Relaxed structures: Fm-3m Ir(111) on R-3c Al2O3(0001)

3 cells of Ir(111) on 1 of Al2O3(0001), with [1-21] along [1-210]; the film is strained by +1.2% and +1.2% in the plane and −0.4% along its normal. The learned potential PET-MAD placed the film on the substrate, for up to three pairs of terminations. DFT then relaxed up to 6 Å on each side of the interface, with the rest of the substrate held and the rest of the film rigid, and the same atoms of each slab alone.

The interface (Al16Ir18O24), relaxed in r2SCAN+rVV10:
58
Lattice="4.7491 0 0 -2.3745 4.1128 0 0 0 43.2" pbc="T T F"
Al 0.001 2.742 7.22
O 3.249 0.062 7.413
O 0.804 1.268 7.413
O 3.071 2.781 7.413
Al 2.375 1.37 8.296
Al 0 0 8.559
O 1.637 0.089 9.56
O 3.853 1.371 9.561
O 1.634 2.649 9.559
Al 0 2.741 10.434
Al 2.374 1.371 10.891
O 0.727 1.482 11.737
O -1.454 2.742 11.737
O 0.727 4.001 11.737
Al 0 0 12.575
Al 0 2.742 13.058
O 1.454 0 13.896
O -0.727 1.26 13.896
O 1.647 2.853 13.896
Al 2.374 1.371 14.734
Al 0 0 15.216
O 3.102 0.111 16.054
O 0.92 1.371 16.054
O 3.102 2.631 16.054
Al 0 2.742 16.892
Al 2.374 1.371 17.375
O -0.727 1.482 18.213
O 1.454 2.742 18.213
O -0.727 4.001 18.213
Al 0 0 19.042
Al 0 2.742 19.534
O 3.278 0.009 20.386
O 0.743 1.271 20.386
O 3.103 2.835 20.386
Al 2.375 1.372 21.363
Al 0 0.001 21.627
O 1.574 0.091 22.522
O 3.885 1.318 22.525
O 1.666 2.706 22.522
Al 0 2.743 23.037
Ir 1.538 0.084 24.984
Ir 3.903 1.278 24.99
Ir 1.678 2.742 24.984
Ir 2.37 1.37 27.185
Ir 0 2.742 27.157
Ir 2.375 4.109 27.177
Ir 0.788 1.368 29.349
Ir 3.165 2.738 29.349
Ir 0.789 4.109 29.343
Ir 1.584 0.001 31.562
Ir -0.791 1.372 31.562
Ir 1.584 2.743 31.562
Ir 0.001 0.003 33.752
Ir 2.375 1.374 33.752
Ir 0.001 2.745 33.752
Ir 3.164 0.002 35.897
Ir 0.789 1.373 35.897
Ir 3.164 2.744 35.897

The strained slab of Fm-3m Ir(111) alone (Ir18), relaxed in r2SCAN+rVV10:
18
Lattice="4.7491 0 0 -2.3745 4.1128 0 0 0 24" pbc="T T F"
Ir 1.586 0.01 6.563
Ir -0.789 1.381 6.563
Ir 1.586 2.751 6.563
Ir -0.001 0.004 8.713
Ir 2.373 1.375 8.713
Ir -0.001 2.746 8.713
Ir 0.787 1.369 10.899
Ir 3.161 2.74 10.899
Ir 0.787 4.111 10.899
Ir 1.582 0.007 13.114
Ir -0.792 1.377 13.114
Ir 1.582 2.748 13.114
Ir 0 0.009 15.304
Ir 2.374 1.38 15.304
Ir 0 2.751 15.304
Ir 3.162 0.008 17.449
Ir 0.788 1.379 17.449
Ir -1.587 2.75 17.449
